Relaxed surfaces of PbB2O4 (Pbcn)

Miller indices refer to the conventional cell with roughly a = 12.1 Å, b = 4.3 Å, c = 6.7 Å. A slab's termination, or an adsorbate's site, needn't be the most stable one. Unless it was free, the lattice is the bulk crystal's, which may come from another functional.

A (001) slab (16 B, 32 O and 8 Pb atoms), relaxed in r2SCAN:
56
Lattice="4.3813 0 0 0 12.3939 0 0 0 26.2197" pbc="T T F"
O 1.293 8.831 7.548
O 3.484 9.76 7.548
O 3.088 7.363 7.612
B 2.688 8.621 7.56
B 0.497 9.969 7.56
O 0.897 11.228 7.612
Pb 0.649 6.282 8.155
Pb 2.84 12.309 8.155
O 3.761 2.644 9.038
O 1.57 3.553 9.038
B 0.755 2.444 9.188
B 2.946 3.753 9.188
O 1.189 1.199 9.43
O 3.379 4.998 9.43
O 0.566 7.366 10.217
O 2.757 11.225 10.217
B 0.974 8.628 10.452
B 3.165 9.963 10.452
O 2.343 8.86 10.6
O 0.152 9.731 10.6
Pb 0.968 0.029 11.47
Pb 3.159 6.168 11.47
O 0.219 2.634 12.107
O 2.409 3.562 12.107
B 3.211 2.432 12.199
B 1.02 3.765 12.199
O 2.792 1.181 12.372
O 0.601 5.016 12.372
O 3.78 7.378 13.848
O 1.59 11.212 13.848
B 3.361 8.629 14.021
B 1.17 9.962 14.021
O 1.972 8.831 14.113
O 4.163 9.759 14.113
Pb 1.222 6.226 14.75
Pb 3.413 12.365 14.75
O 4.229 2.663 15.619
O 2.039 3.534 15.619
B 1.216 2.431 15.767
B 3.407 3.766 15.767
O 1.625 1.169 16.002
O 3.815 5.028 16.002
O 1.002 7.396 16.789
O 3.193 11.195 16.789
B 1.436 8.641 17.032
B 3.626 9.95 17.032
O 2.811 8.841 17.182
O 0.62 9.75 17.182
Pb 1.542 0.085 18.064
Pb 3.732 6.112 18.064
O 3.484 1.166 18.608
O 1.293 5.031 18.608
B 3.884 2.424 18.66
O 0.898 2.634 18.672
O 3.088 3.563 18.672
B 1.693 3.772 18.66

A (102) slab (32 B, 64 O and 16 Pb atoms), relaxed in r2SCAN:
112
Lattice="4.3813 0 0 0 25.6132 0 0 0 28.3502" pbc="T T F"
O 2.078 3.982 7.519
O 4.273 3.076 7.637
Pb 1.313 0.274 7.829
B 0.724 4.172 7.791
O 3.305 24.757 7.769
O 0.706 23.284 7.935
B 3.696 23.5 7.933
B 2.934 3.037 8.022
O 2.897 22.388 8.134
O 0.26 5.35 8.227
B 1.505 22.182 8.217
O 1.109 20.977 8.581
O 2.525 2.041 8.846
Pb 1.412 6.769 9.421
Pb 3.558 20.055 9.376
O 1.498 25.373 10.155
O 2.213 4.812 10.688
B 1.098 24.212 10.71
B 3.609 5.015 10.801
O 4.035 6.284 10.776
O 3.136 12.663 10.77
Pb 3.358 1.184 10.899
O 2.575 17.617 10.864
O 0.77 19.112 10.92
O 4.11 24.023 10.912
O 0.018 3.903 10.954
B 1.201 17.843 10.975
B 3.286 22.916 11.031
B 3.521 11.434 11.057
Pb 1.251 13.895 11.065
O 0.382 16.736 11.105
O 3.691 21.636 11.092
O 1.919 23.183 11.128
B 1.392 3.764 11.161
O 0.53 11.232 11.184
B 1.325 10.099 11.27
O 2.715 10.317 11.264
B 3.385 16.583 11.302
O 0.9 8.842 11.373
O 1.844 2.697 11.793
O 2.947 15.454 11.869
Pb 3.425 8.049 12.573
Pb 1.132 20.768 12.586
O 1.451 13.445 13.339
O 2.887 0.574 13.434
O 3.68 19.941 13.791
B 1.038 12.305 13.93
O 1.874 18.463 13.905
O 2.522 5.576 13.97
O 0.728 7.1 14.026
B 3.262 18.686 13.954
B 3.313 25.062 14.001
Pb 1.119 1.978 14.148
B 1.149 5.835 14.073
O 0.333 4.717 14.2
O 4.049 12.15 14.15
Pb 3.262 14.889 14.202
O 4.065 17.578 14.17
O 0.316 24.902 14.18
O 3.653 9.767 14.324
B 3.233 11.032 14.277
B 1.068 17.418 14.349
B 3.343 4.561 14.42
O 1.859 11.291 14.38
B 1.12 23.794 14.396
O 2.507 24.017 14.445
O 0.701 22.539 14.559
O 1.495 16.292 14.916
O 2.93 3.422 15.011
Pb 0.956 8.818 15.777
Pb 3.249 21.712 15.764
O 1.434 1.413 16.481
O 2.537 14.17 16.557
B 0.996 0.284 17.048
O 3.481 8.025 16.978
O 1.667 6.55 17.087
B 3.056 6.768 17.08
O 3.999 0.131 17.245
O 3.851 5.634 17.166
B 2.99 13.103 17.189
O 2.462 19.297 17.222
Pb 3.13 2.972 17.285
B 0.86 5.433 17.293
B 1.095 19.564 17.319
O 0.691 20.844 17.258
O 4.363 12.964 17.397
O 0.271 18.458 17.438
O 3.611 23.368 17.43
B 3.18 24.637 17.375
B 0.772 11.852 17.549
Pb 1.023 15.683 17.451
O 1.807 24.863 17.487
O 1.245 4.204 17.58
O 0.346 10.583 17.574
B 3.283 18.268 17.64
O 2.168 12.055 17.662
O 2.883 17.107 18.195
Pb 2.969 10.098 18.929
Pb 0.824 22.425 18.975
O 1.856 14.826 19.504
O 3.272 21.503 19.769
O 4.122 11.517 20.124
B 2.876 20.298 20.133
O 1.484 20.092 20.216
B 1.447 13.83 20.328
B 0.686 18.98 20.417
O 3.675 19.196 20.415
Pb 3.068 16.593 20.522
B 3.657 12.694 20.559
O 1.076 17.723 20.582
O 0.108 13.791 20.713
O 2.303 12.885 20.831
